Relaxed structures from a DFT study of Al on Si's site at the Si core of the basal 30° Shockley partial in SiC (P63mc)

They can include metastable forms and reference structures, such as a clean host or a free molecule. Learned potentials proposed many of the starting structures, and made any amorphous part.

Carriers that the clean core traps (448 C and 448 Si atoms, charge -2), relaxed in r2SCAN:
896
Lattice="19.1785 -20.1684 -0.681 18.2296 20.1684 0.7312 0 0 12.3107" pbc="T T T"
Si 11.866 0.266 0.044
Si 20.817 -2.199 0.135
C 15.395 -0.33 0.087
C 17.269 -17.957 0.189
Si 20.834 -17.332 0.192
C 20.897 -5.353 0.244
Si 19.105 -4.729 0.231
C 19.052 -2.834 0.161
C 24.431 -2.8 0.187
Si 15.491 -2.219 0.195
Si 26.208 -2.137 0.198
C 15.554 -15.434 0.289
C 20.889 -15.441 0.25
Si 19.116 -14.812 0.263
C 19.146 -12.913 0.3
C 24.506 -12.925 0.321
Si 15.59 -12.291 0.332
Si 20.93 -12.292 0.299
C 15.594 -10.404 0.329
C 20.934 -10.397 0.306
Si 17.371 -9.774 0.306
Si 22.715 -9.763 0.326
C 17.362 -7.879 0.286
C 22.706 -7.86 0.318
Si 15.582 -7.262 0.3
Si 20.919 -7.245 0.285
C 15.562 -5.376 0.273
Si 13.782 -4.756 0.312
Si 24.473 -4.696 0.28
C 13.742 -2.864 0.276
Si 10.248 -2.316 0.335
C 13.81 -12.904 0.371
C 10.258 -10.392 0.429
C 26.289 -10.402 0.386
Si 12.038 -9.776 0.379
C 12.033 -7.893 0.357
Si 10.253 -7.286 0.417
Si 26.285 -7.211 0.392
C 10.249 -5.414 0.421
C 26.28 -5.299 0.359
Si 28.071 -9.768 0.451
C 28.066 -7.855 0.476
Si 8.478 -4.784 0.494
Si 29.895 -4.698 0.542
C 8.486 -2.907 0.532
C 31.672 -5.351 0.595
C 29.939 -2.802 0.602
Si 4.996 -2.219 0.645
Si 8.662 0.251 0.587
C 3.218 -2.846 0.661
Si 31.753 -2.189 0.688
C 5.072 -0.328 0.742
C 31.879 -0.298 0.835
Si 3.323 0.316 0.77
Si 35.42 0.325 0.834
Si 30.144 0.347 0.91
C 3.425 2.203 0.868
Si 7.048 2.787 0.932
C 8.847 2.116 0.983
C 30.201 2.243 1.026
Si 33.741 2.845 0.961
C 7.092 4.687 0.996
Si 5.303 5.337 0.966
Si 7.113 7.86 1.046
Si 28.482 2.971 1.144
Si 10.696 5.296 1.122
Si 32.021 5.371 1.074
C 10.692 7.212 1.127
C 28.49 4.827 1.166
Si 26.712 5.418 1.243
C 26.71 7.297 1.235
Si 12.472 7.852 1.207
Si 28.491 7.902 1.176
C 12.465 9.753 1.215
Si 24.927 10.399 1.228
C 24.928 12.28 1.222
Si 12.472 12.924 1.246
C 24.996 2.252 1.317
Si 12.521 2.786 1.349
C 12.498 4.684 1.257
C 23.181 4.753 1.324
Si 16.076 5.349 1.327
Si 21.404 5.371 1.343
C 16.053 7.245 1.284
C 21.384 7.264 1.311
Si 17.828 7.875 1.305
Si 23.155 7.896 1.286
C 17.818 9.764 1.291
C 23.15 9.775 1.266
Si 14.248 10.39 1.26
Si 19.596 10.399 1.291
C 14.252 12.29 1.279
C 19.602 12.291 1.297
Si 17.826 12.916 1.305
Si 23.157 12.909 1.268
C 17.851 14.803 1.336
C 23.173 14.79 1.298
Si 16.08 15.439 1.335
Si 21.408 15.432 1.333
Si 25.074 0.353 1.438
C 14.339 2.19 1.418
C 19.704 2.216 1.427
Si 17.916 2.837 1.425
Si 23.223 2.865 1.372
C 17.865 4.726 1.358
C 16.131 17.333 1.396
Si 17.921 17.967 1.413
C 23.342 -0.297 1.528
Si 19.806 0.321 1.535
C 18.001 19.859 1.49
C 18.059 -0.322 1.575
Si 14.451 0.298 1.599
C 19.931 -17.959 1.716
Si 18.166 -17.329 1.737
C 16.394 -2.847 1.734
C 21.73 -2.822 1.697
Si 18.15 -2.21 1.688
Si 23.501 -2.181 1.691
C 12.663 -0.352 1.692
C 18.217 -15.438 1.796
Si 16.45 -14.809 1.828
Si 21.794 -14.818 1.799
C 21.824 -12.915 1.837
Si 18.257 -12.293 1.842
C 18.262 -10.401 1.844
Si 20.04 -9.769 1.842
C 14.694 -7.881 1.848
C 20.031 -7.871 1.826
Si 18.248 -7.254 1.818
C 18.225 -5.365 1.782
C 23.582 -5.334 1.821
Si 16.441 -4.74 1.794
Si 21.782 -4.718 1.777
C 27.206 -2.721 1.817
Si 12.828 -2.234 1.807
C 16.476 -12.913 1.863
Si 12.929 -12.278 1.92
Si 23.609 -12.295 1.857
C 12.929 -10.398 1.91
C 23.612 -10.395 1.872
Si 14.704 -9.773 1.87
Si 25.394 -9.76 1.915
C 25.388 -7.847 1.92
Si 12.913 -7.267 1.884
Si 23.597 -7.23 1.862
C 12.894 -5.38 1.868
Si 11.113 -4.758 1.943
Si 27.191 -4.654 1.904
C 11.067 -2.832 1.949
Si 9.366 -9.776 1.977
C 9.362 -7.9 1.962
Si 7.588 -7.276 2.021
Si 28.965 -7.223 2.032
C 7.597 -5.402 2.043
C 28.975 -5.318 2.05
Si 5.836 -4.749 2.102
Si 7.663 -2.257 2.113
Si 29.052 -2.157 2.143
Si 32.581 -4.722 2.158
C 5.875 -2.857 2.159
C 32.631 -2.826 2.225
Si 2.346 -2.205 2.211
C 7.824 -0.367 2.191
Si 34.431 -2.198 2.263
C 2.418 -0.314 2.287
Si 0.665 0.323 2.311
Si 6.022 0.291 2.271
Si 27.635 0.55 2.348
C 34.519 -0.306 2.362
Si 32.762 0.333 2.401
C 6.125 2.176 2.438
Si 4.342 2.821 2.425
C 29.273 -0.293 2.455
C 32.844 2.219 2.496
C 4.396 4.715 2.488
Si 9.779 2.728 2.613
Si 31.094 2.861 2.567
C 9.792 4.647 2.625
C 31.126 4.75 2.618
Si 7.999 5.309 2.56
C 8.011 7.223 2.59
C 27.618 2.368 2.707
Si 29.373 5.415 2.698
C 29.379 7.294 2.708
Si 9.793 7.849 2.656
C 9.788 9.756 2.68
Si 11.569 10.393 2.745
Si 25.851 2.917 2.827
C 25.826 4.791 2.8
Si 13.394 5.328 2.798
Si 24.055 5.395 2.847
C 13.376 7.231 2.762
C 24.044 7.281 2.823
Si 15.154 7.865 2.811
Si 20.494 7.884 2.847
Si 25.82 7.902 2.78
C 15.144 9.758 2.806
C 20.486 9.769 2.829
C 25.816 9.776 2.76
Si 16.925 10.394 2.827
Si 22.262 10.402 2.809
C 11.569 12.3 2.77
C 16.931 12.29 2.839
C 22.267 12.289 2.809
Si 15.152 12.916 2.828
Si 20.494 12.916 2.836
C 11.607 2.136 2.89
C 22.354 2.23 2.93
Si 15.237 2.823 2.947
C 15.191 4.713 2.866
C 20.526 4.736 2.894
Si 18.745 5.36 2.89
C 18.721 7.254 2.851
C 15.177 14.806 2.859
C 20.515 14.8 2.867
Si 18.748 15.437 2.884
C 18.793 17.329 2.941
C 26.053 -0.247 2.992
Si 22.445 0.336 3.047
C 17.036 2.206 2.973
Si 20.575 2.847 2.952
C 15.403 -0.335 3.131
C 20.698 -0.311 3.094
Si 17.149 0.31 3.089
C 19.05 -2.834 3.241
Si 20.814 -2.199 3.216
C 17.269 -17.956 3.267
Si 20.835 -17.333 3.267
C 20.89 -15.441 3.328
Si 19.116 -14.812 3.34
C 15.563 -5.376 3.348
C 20.896 -5.353 3.323
Si 19.104 -4.729 3.31
C 13.743 -2.868 3.333
C 24.448 -2.787 3.264
Si 15.491 -2.223 3.26
Si 26.236 -2.117 3.282
Si 11.79 0.256 3.293
C 15.554 -15.433 3.366
C 13.81 -12.904 3.449
C 19.146 -12.913 3.377
C 24.504 -12.922 3.399
Si 15.59 -12.291 3.408
Si 20.93 -12.292 3.376
C 15.594 -10.404 3.404
C 20.934 -10.397 3.384
Si 17.371 -9.774 3.383
Si 22.715 -9.764 3.404
C 12.033 -7.893 3.434
C 17.362 -7.879 3.362
C 22.706 -7.862 3.396
Si 15.583 -7.262 3.378
Si 20.918 -7.245 3.364
C 26.282 -5.299 3.435
Si 13.783 -4.759 3.385
Si 24.479 -4.689 3.357
C 10.257 -10.39 3.508
C 26.289 -10.402 3.464
Si 12.038 -9.776 3.455
Si 28.071 -9.768 3.528
Si 10.253 -7.287 3.486
Si 26.285 -7.211 3.469
C 10.247 -5.417 3.491
C 28.067 -7.855 3.553
Si 8.475 -4.79 3.582
Si 29.893 -4.699 3.625
C 8.473 -2.918 3.642
Si 10.228 -2.315 3.596
C 31.672 -5.351 3.673
C 3.219 -2.845 3.732
C 29.935 -2.804 3.692
Si 4.997 -2.218 3.715
Si 31.748 -2.185 3.773
C 5.081 -0.327 3.785
Si 3.326 0.316 3.828
Si 8.591 0.265 3.835
C 31.859 -0.294 3.932
Si 35.422 0.325 3.912
C 3.428 2.203 3.943
Si 30.103 0.355 4.006
Si 7.033 2.804 4.018
Si 33.741 2.846 4.038
Si 5.3 5.341 4.044
C 8.812 2.14 4.08
C 30.204 2.241 4.11
C 7.084 4.697 4.075
Si 7.113 7.86 4.123
C 10.217 -0.506 4.156
Si 28.476 2.927 4.231
C 28.486 4.803 4.247
Si 10.697 5.297 4.196
Si 32.022 5.371 4.151
C 10.693 7.213 4.203
C 12.503 4.689 4.328
Si 26.714 5.413 4.321
C 26.711 7.294 4.313
Si 12.473 7.852 4.285
Si 28.491 7.904 4.254
C 12.466 9.753 4.293
C 23.15 9.776 4.343
Si 14.248 10.39 4.338
Si 24.927 10.399 4.305
C 24.928 12.281 4.299
Si 12.472 12.923 4.324
Si 23.158 12.91 4.343
C 24.995 2.261 4.391
Si 12.534 2.796 4.42
Si 23.223 2.866 4.447
C 17.864 4.725 4.436
C 23.181 4.754 4.401
Si 16.075 5.347 4.405
Si 21.404 5.372 4.421
C 16.052 7.244 4.362
C 21.384 7.264 4.388
Si 17.828 7.875 4.382
Si 23.155 7.896 4.363
C 17.818 9.764 4.369
Si 19.596 10.399 4.369
C 14.252 12.29 4.357
C 19.602 12.291 4.375
Si 17.826 12.916 4.383
C 17.852 14.803 4.414
C 23.173 14.791 4.371
Si 16.08 15.439 4.413
Si 21.408 15.432 4.408
Si 25.112 0.37 4.499
C 14.356 2.191 4.491
C 19.702 2.215 4.506
Si 17.913 2.835 4.504
C 16.131 17.332 4.474
Si 17.921 17.967 4.49
C 23.361 -0.289 4.588
Si 19.796 0.32 4.615
C 18.002 19.858 4.569
C 12.847 -0.368 4.749
C 18.041 -0.32 4.656
Si 14.535 0.297 4.662
C 19.933 -17.96 4.794
Si 18.167 -17.33 4.815
C 16.383 -2.843 4.813
C 21.734 -2.82 4.772
Si 18.143 -2.209 4.766
Si 23.506 -2.174 4.764
C 18.218 -15.439 4.873
Si 16.449 -14.809 4.906
Si 21.791 -14.814 4.878
C 16.475 -12.912 4.941
C 21.822 -12.913 4.915
Si 18.257 -12.293 4.92
Si 23.609 -12.295 4.936
C 18.261 -10.401 4.922
C 23.612 -10.395 4.95
Si 14.709 -9.779 4.948
Si 20.04 -9.769 4.92
C 14.705 -7.894 4.926
C 20.03 -7.871 4.904
Si 18.246 -7.254 4.896
Si 23.598 -7.23 4.938
C 12.927 -5.419 4.945
C 18.222 -5.364 4.86
C 23.583 -5.334 4.895
Si 16.436 -4.738 4.872
Si 21.784 -4.716 4.854
C 27.197 -2.732 4.898
Si 12.873 -2.261 4.881
Si 12.929 -12.277 4.997
C 12.93 -10.397 4.987
Si 25.395 -9.76 4.993
C 9.364 -7.892 5.04
C 25.388 -7.846 4.997
Si 12.93 -7.287 4.962
Si 11.153 -4.838 5.017
Si 27.189 -4.657 4.982
C 11.167 -3.009 5.019
Si 9.367 -9.772 5.055
Si 7.587 -7.278 5.1
Si 28.965 -7.225 5.11
C 7.589 -5.406 5.123
C 28.973 -5.322 5.129
Si 5.827 -4.755 5.18
Si 32.582 -4.723 5.234
C 5.842 -2.87 5.238
Si 7.6 -2.249 5.195
Si 29.023 -2.146 5.222
C 32.636 -2.829 5.301
Si 2.353 -2.206 5.288
Si 34.433 -2.198 5.339
C 7.613 -0.358 5.29
C 2.436 -0.314 5.364
C 34.526 -0.307 5.437
Si 0.673 0.322 5.388
Si 5.926 0.306 5.362
C 29.159 -0.263 5.516
Si 32.774 0.334 5.469
C 6.101 2.189 5.519
Si 4.332 2.832 5.504
C 32.848 2.221 5.573
Si 31.098 2.863 5.642
C 4.39 4.722 5.566
Si 8.002 5.309 5.637
Si 9.797 2.742 5.681
C 9.798 4.654 5.702
C 31.128 4.752 5.695
C 8.011 7.223 5.668
Si 9.794 7.848 5.734
C 27.589 2.372 5.78
Si 29.375 5.417 5.766
C 13.375 7.229 5.84
C 29.38 7.296 5.782
C 9.788 9.756 5.757
C 25.817 9.778 5.837
Si 11.569 10.392 5.822
C 11.569 12.3 5.848
C 10.243 -0.515 5.896
C 11.637 2.154 5.95
Si 25.837 2.928 5.901
C 15.189 4.712 5.947
C 25.821 4.798 5.88
Si 13.392 5.325 5.879
Si 24.052 5.399 5.924
C 18.722 7.254 5.928
C 24.043 7.284 5.901
Si 15.153 7.864 5.889
Si 20.495 7.884 5.924
Si 25.82 7.903 5.857
C 15.144 9.758 5.883
C 20.486 9.77 5.907
Si 16.925 10.394 5.905
Si 22.263 10.403 5.887
C 16.931 12.289 5.917
C 22.268 12.291 5.887
Si 15.152 12.916 5.905
Si 20.495 12.916 5.914
C 15.178 14.805 5.937
C 20.517 14.801 5.944
C 25.946 -0.286 6.047
C 22.358 2.23 6.008
Si 15.233 2.822 6.027
Si 20.577 2.847 6.029
C 20.527 4.735 5.971
Si 18.746 5.36 5.967
Si 18.749 15.437 5.962
C 18.797 17.33 6.019
Si 22.457 0.336 6.115
Si 27.589 0.554 6.144
C 17.034 2.206 6.055
C 15.395 -0.33 6.242
C 20.706 -0.311 6.167
Si 11.866 0.266 6.199
Si 17.144 0.311 6.186
C 17.269 -17.957 6.345
Si 20.834 -17.332 6.347
C 19.052 -2.834 6.316
C 24.431 -2.8 6.343
Si 20.817 -2.199 6.291
C 15.554 -15.434 6.444
C 20.889 -15.441 6.406
Si 19.116 -14.812 6.418
C 17.362 -7.879 6.442
Si 20.919 -7.245 6.441
C 15.562 -5.376 6.428
C 20.897 -5.353 6.399
Si 19.105 -4.729 6.386
Si 24.473 -4.696 6.435
C 13.742 -2.864 6.431
Si 15.491 -2.219 6.35
Si 26.208 -2.137 6.353
C 13.81 -12.904 6.527
C 19.146 -12.913 6.455
C 24.506 -12.925 6.476
Si 15.59 -12.291 6.488
Si 20.93 -12.292 6.454
C 15.594 -10.404 6.484
C 20.934 -10.397 6.462
C 26.289 -10.402 6.541
Si 12.038 -9.776 6.534
Si 17.371 -9.774 6.461
Si 22.715 -9.763 6.482
C 12.033 -7.893 6.513
C 22.706 -7.86 6.474
Si 15.582 -7.262 6.456
Si 26.285 -7.211 6.547
C 26.28 -5.299 6.515
Si 13.782 -4.756 6.468
Si 10.248 -2.316 6.49
C 10.258 -10.392 6.585
Si 28.071 -9.768 6.606
C 28.066 -7.855 6.631
Si 10.253 -7.286 6.573
C 10.249 -5.414 6.576
Si 8.478 -4.784 6.649
Si 29.895 -4.698 6.697
C 8.486 -2.907 6.687
Si 8.662 0.251 6.743
C 31.672 -5.351 6.75
C 3.218 -2.846 6.816
C 29.939 -2.802 6.758
Si 4.996 -2.219 6.801
Si 31.753 -2.19 6.843
C 5.072 -0.328 6.897
Si 3.323 0.316 6.926
C 31.879 -0.298 6.991
Si 35.42 0.325 6.989
C 3.425 2.203 7.024
Si 30.144 0.347 7.066
C 8.847 2.116 7.139
Si 7.048 2.787 7.087
Si 33.741 2.845 7.117
Si 5.303 5.337 7.121
C 30.201 2.243 7.182
C 7.092 4.687 7.151
Si 32.021 5.371 7.229
Si 7.113 7.86 7.201
Si 28.482 2.971 7.299
C 28.49 4.827 7.321
Si 10.696 5.296 7.277
C 10.692 7.212 7.283
Si 28.491 7.902 7.332
C 12.498 4.684 7.412
Si 26.712 5.418 7.399
C 16.053 7.245 7.439
C 26.71 7.297 7.39
Si 12.472 7.852 7.363
Si 23.155 7.896 7.441
C 12.465 9.753 7.371
C 17.818 9.764 7.447
C 23.15 9.775 7.421
Si 14.248 10.39 7.416
Si 19.596 10.399 7.447
Si 24.927 10.399 7.384
C 14.252 12.29 7.434
C 24.928 12.28 7.377
Si 12.472 12.924 7.401
Si 23.157 12.909 7.423
C 24.996 2.252 7.472
Si 12.521 2.786 7.505
Si 23.223 2.865 7.528
C 17.865 4.726 7.513
C 23.181 4.753 7.479
Si 16.076 5.349 7.482
Si 21.404 5.371 7.499
C 21.384 7.264 7.466
Si 17.828 7.875 7.46
C 19.602 12.291 7.452
Si 17.826 12.916 7.461
C 17.851 14.803 7.491
C 23.173 14.79 7.453
Si 16.08 15.439 7.491
Si 21.408 15.432 7.488
Si 25.074 0.353 7.594
C 14.339 2.19 7.574
C 19.704 2.216 7.582
Si 17.916 2.837 7.581
C 16.131 17.333 7.552
Si 17.921 17.967 7.568
C 18.001 19.859 7.646
C 18.058 -0.322 7.73
C 23.341 -0.297 7.683
Si 19.806 0.321 7.691
Si 18.15 -2.21 7.843
Si 23.501 -2.181 7.847
C 12.663 -0.352 7.848
Si 14.451 0.298 7.755
C 19.931 -17.959 7.872
Si 18.166 -17.329 7.892
C 18.225 -5.365 7.937
Si 16.441 -4.74 7.949
Si 21.782 -4.718 7.933
C 16.394 -2.847 7.889
C 21.73 -2.822 7.853
C 18.217 -15.438 7.951
Si 16.45 -14.809 7.983
Si 21.794 -14.818 7.955
C 16.476 -12.913 8.018
C 21.824 -12.915 7.992
Si 18.257 -12.293 7.998
Si 23.609 -12.295 8.012
C 18.262 -10.401 7.999
C 23.611 -10.395 8.027
Si 14.704 -9.773 8.026
Si 20.04 -9.769 7.997
C 14.694 -7.881 8.004
C 20.031 -7.871 7.982
Si 12.913 -7.267 8.04
Si 18.248 -7.254 7.974
Si 23.597 -7.23 8.017
C 12.894 -5.38 8.023
C 23.582 -5.334 7.976
C 27.206 -2.721 7.973
Si 12.828 -2.234 7.962
Si 12.929 -12.278 8.075
C 12.929 -10.398 8.065
Si 9.366 -9.776 8.132
Si 25.394 -9.76 8.071
C 9.362 -7.9 8.117
C 25.388 -7.847 8.075
Si 11.113 -4.758 8.098
Si 27.191 -4.654 8.059
C 11.067 -2.832 8.104
Si 7.588 -7.276 8.176
Si 28.965 -7.223 8.188
C 7.597 -5.402 8.198
C 28.975 -5.318 8.205
Si 5.836 -4.749 8.257
Si 32.581 -4.722 8.313
C 5.875 -2.857 8.314
Si 7.663 -2.257 8.269
Si 29.052 -2.157 8.298
C 7.824 -0.367 8.346
C 32.631 -2.826 8.381
Si 2.346 -2.205 8.366
Si 34.431 -2.198 8.418
C 2.418 -0.314 8.442
Si 6.022 0.291 8.426
C 34.519 -0.306 8.517
Si 0.665 0.323 8.466
Si 27.635 0.55 8.503
C 29.273 -0.293 8.61
Si 32.762 0.333 8.556
C 6.125 2.176 8.594
Si 4.342 2.821 8.58
C 4.396 4.715 8.643
C 32.844 2.219 8.651
Si 31.094 2.861 8.723
Si 7.999 5.309 8.715
C 8.011 7.223 8.745
Si 9.779 2.728 8.768
C 9.792 4.647 8.781
C 31.126 4.751 8.773
Si 9.793 7.849 8.811
C 9.788 9.756 8.835
C 27.617 2.368 8.862
Si 29.373 5.415 8.853
C 13.376 7.231 8.917
C 29.379 7.295 8.863
Si 25.82 7.902 8.935
C 25.816 9.776 8.915
Si 11.569 10.393 8.9
C 11.569 12.3 8.925
C 11.607 2.136 9.046
Si 25.851 2.918 8.982
C 15.191 4.713 9.021
C 20.526 4.736 9.049
C 25.826 4.791 8.956
Si 13.394 5.328 8.954
Si 18.745 5.36 9.045
Si 24.055 5.395 9.002
C 18.721 7.254 9.006
C 24.044 7.281 8.978
Si 15.154 7.865 8.966
Si 20.494 7.884 9.002
C 15.144 9.758 8.961
C 20.486 9.769 8.984
Si 16.925 10.394 8.983
Si 22.262 10.402 8.965
C 16.931 12.29 8.995
C 22.267 12.289 8.964
Si 15.152 12.916 8.983
Si 20.494 12.916 8.992
C 15.177 14.806 9.015
C 20.515 14.8 9.022
Si 18.748 15.437 9.039
C 26.053 -0.247 9.148
C 17.036 2.206 9.128
C 22.354 2.23 9.086
Si 15.237 2.823 9.102
Si 20.575 2.847 9.107
C 18.793 17.329 9.096
C 20.698 -0.311 9.249
Si 17.149 0.31 9.244
Si 22.445 0.336 9.203
C 15.403 -0.335 9.286
C 17.269 -17.956 9.422
Si 20.835 -17.333 9.423
C 19.05 -2.834 9.397
C 24.447 -2.787 9.419
Si 15.491 -2.223 9.415
Si 20.814 -2.199 9.371
Si 26.236 -2.117 9.437
Si 11.79 0.256 9.448
C 15.554 -15.433 9.521
C 20.89 -15.441 9.483
Si 19.116 -14.812 9.496
C 19.146 -12.913 9.533
Si 20.93 -12.292 9.532
C 20.934 -10.397 9.539
Si 17.371 -9.774 9.538
C 17.362 -7.879 9.518
Si 15.583 -7.262 9.533
Si 20.918 -7.245 9.519
C 15.563 -5.376 9.503
C 20.896 -5.353 9.478
Si 13.783 -4.758 9.54
Si 19.104 -4.729 9.465
Si 24.479 -4.69 9.512
C 13.743 -2.868 9.488
C 13.81 -12.904 9.604
C 24.504 -12.922 9.554
Si 15.59 -12.291 9.564
C 15.594 -10.404 9.559
C 26.289 -10.402 9.619
Si 12.038 -9.776 9.61
Si 22.715 -9.764 9.559
C 12.033 -7.893 9.59
C 22.706 -7.862 9.552
Si 10.253 -7.287 9.641
Si 26.285 -7.211 9.624
C 10.247 -5.417 9.646
C 26.282 -5.299 9.59
C 10.257 -10.39 9.663
Si 28.071 -9.768 9.684
C 28.067 -7.855 9.708
Si 8.475 -4.79 9.738
C 31.671 -5.351 9.828
Si 29.893 -4.699 9.78
C 8.473 -2.918 9.798
C 29.934 -2.804 9.848
Si 10.228 -2.315 9.751
C 3.219 -2.845 9.888
Si 4.997 -2.218 9.87
Si 31.748 -2.185 9.928
C 5.081 -0.327 9.941
Si 3.326 0.316 9.983
Si 8.591 0.265 9.991
C 31.859 -0.294 10.088
Si 35.422 0.325 10.067
C 3.428 2.203 10.098
Si 30.103 0.355 10.161
C 8.812 2.14 10.235
Si 7.033 2.804 10.173
Si 33.741 2.846 10.194
C 7.084 4.697 10.23
Si 5.3 5.341 10.199
C 10.217 -0.506 10.312
C 30.203 2.241 10.266
Si 32.022 5.371 10.306
Si 7.113 7.86 10.278
Si 28.476 2.927 10.386
C 28.485 4.803 10.402
Si 10.697 5.297 10.352
C 10.693 7.213 10.359
Si 12.473 7.852 10.44
Si 28.491 7.904 10.41
C 12.466 9.753 10.448
C 24.995 2.261 10.546
C 12.503 4.689 10.484
Si 26.714 5.413 10.477
C 16.052 7.244 10.517
C 21.384 7.264 10.543
C 26.711 7.294 10.468
Si 17.828 7.875 10.538
Si 23.155 7.896 10.518
C 17.818 9.764 10.524
C 23.15 9.776 10.499
Si 14.248 10.39 10.493
Si 19.596 10.399 10.524
Si 24.927 10.399 10.461
C 14.252 12.29 10.512
C 19.602 12.291 10.53
C 24.928 12.281 10.454
Si 12.471 12.924 10.479
Si 17.826 12.916 10.539
Si 23.158 12.91 10.499
C 23.173 14.791 10.526
C 14.356 2.191 10.646
Si 12.534 2.796 10.576
Si 23.223 2.866 10.603
C 17.864 4.725 10.592
C 23.181 4.754 10.556
Si 16.075 5.347 10.56
Si 21.404 5.372 10.576
C 17.852 14.803 10.569
Si 16.08 15.439 10.569
Si 21.408 15.432 10.564
C 16.131 17.332 10.629
Si 17.921 17.967 10.646
C 23.361 -0.289 10.743
Si 25.112 0.37 10.654
C 19.702 2.215 10.661
Si 17.913 2.835 10.659
C 18.002 19.858 10.724
C 18.041 -0.32 10.811
Si 14.535 0.297 10.817
Si 19.796 0.32 10.77
C 19.933 -17.96 10.949
C 21.734 -2.82 10.928
Si 18.143 -2.209 10.922
Si 23.505 -2.174 10.919
C 12.847 -0.368 10.905
Si 18.167 -17.33 10.97
C 18.218 -15.439 11.029
Si 21.791 -14.814 11.033
C 18.222 -5.364 11.015
Si 16.436 -4.738 11.028
Si 21.784 -4.716 11.009
C 16.383 -2.843 10.968
Si 12.873 -2.261 11.037
Si 16.449 -14.809 11.061
C 16.475 -12.912 11.096
C 21.822 -12.913 11.07
Si 18.257 -12.293 11.076
Si 23.609 -12.295 11.091
C 12.93 -10.397 11.143
C 18.261 -10.401 11.077
C 23.612 -10.395 11.105
Si 14.709 -9.779 11.103
Si 20.04 -9.769 11.075
Si 25.395 -9.76 11.148
C 14.705 -7.894 11.081
C 20.03 -7.871 11.059
Si 12.93 -7.287 11.117
Si 18.246 -7.254 11.051
Si 23.598 -7.23 11.093
C 12.927 -5.419 11.1
C 23.583 -5.334 11.05
Si 27.189 -4.657 11.138
C 27.197 -2.732 11.054
Si 12.929 -12.277 11.152
Si 9.367 -9.772 11.21
C 9.364 -7.892 11.196
C 25.388 -7.846 11.153
Si 11.153 -4.838 11.172
C 11.167 -3.009 11.174
Si 7.587 -7.278 11.255
Si 28.965 -7.225 11.266
C 7.589 -5.406 11.279
C 28.973 -5.322 11.284
Si 5.827 -4.755 11.336
Si 32.582 -4.723 11.39
C 5.842 -2.87 11.393
Si 2.353 -2.206 11.444
Si 7.6 -2.249 11.35
Si 29.023 -2.146 11.378
C 7.613 -0.358 11.445
C 32.636 -2.829 11.456
Si 34.433 -2.198 11.495
C 2.436 -0.314 11.519
Si 0.673 0.322 11.543
Si 5.926 0.306 11.517
C 34.526 -0.307 11.592
Si 32.774 0.334 11.625
C 29.159 -0.262 11.671
C 6.101 2.189 11.674
C 32.848 2.221 11.728
Si 4.332 2.832 11.66
C 4.39 4.722 11.721
Si 9.797 2.742 11.837
Si 31.098 2.863 11.797
C 31.128 4.752 11.85
Si 8.002 5.309 11.792
C 8.011 7.223 11.823
C 27.589 2.372 11.936
C 9.798 4.654 11.857
Si 29.375 5.417 11.922
C 29.38 7.295 11.938
Si 9.794 7.848 11.889
C 9.788 9.756 11.913
C 25.821 4.798 12.035
Si 13.392 5.325 12.035
C 13.375 7.229 11.996
Si 15.153 7.864 12.044
Si 25.82 7.903 12.012
C 15.144 9.758 12.038
C 25.817 9.778 11.992
Si 11.569 10.392 11.978
Si 22.263 10.403 12.042
C 11.569 12.3 12.003
C 22.268 12.291 12.042
C 10.243 -0.515 12.051
C 11.637 2.154 12.105
Si 25.837 2.928 12.057
C 15.189 4.712 12.102
C 20.527 4.735 12.127
Si 18.746 5.36 12.122
Si 24.052 5.399 12.08
C 18.722 7.254 12.083
C 24.043 7.284 12.056
Si 20.495 7.884 12.08
C 20.486 9.77 12.062
Si 16.925 10.394 12.06
C 16.931 12.289 12.072
Si 15.152 12.916 12.061
Si 20.495 12.916 12.069
C 15.178 14.805 12.092
C 20.517 14.801 12.1
Si 18.749 15.437 12.117
C 25.945 -0.286 12.202
C 17.034 2.206 12.21
C 22.358 2.23 12.163
Si 15.233 2.822 12.183
Si 20.577 2.847 12.185
C 18.797 17.33 12.174
C 20.706 -0.311 12.322
Si 17.144 0.311 12.342
Si 22.457 0.336 12.27
Si 27.589 0.554 12.299
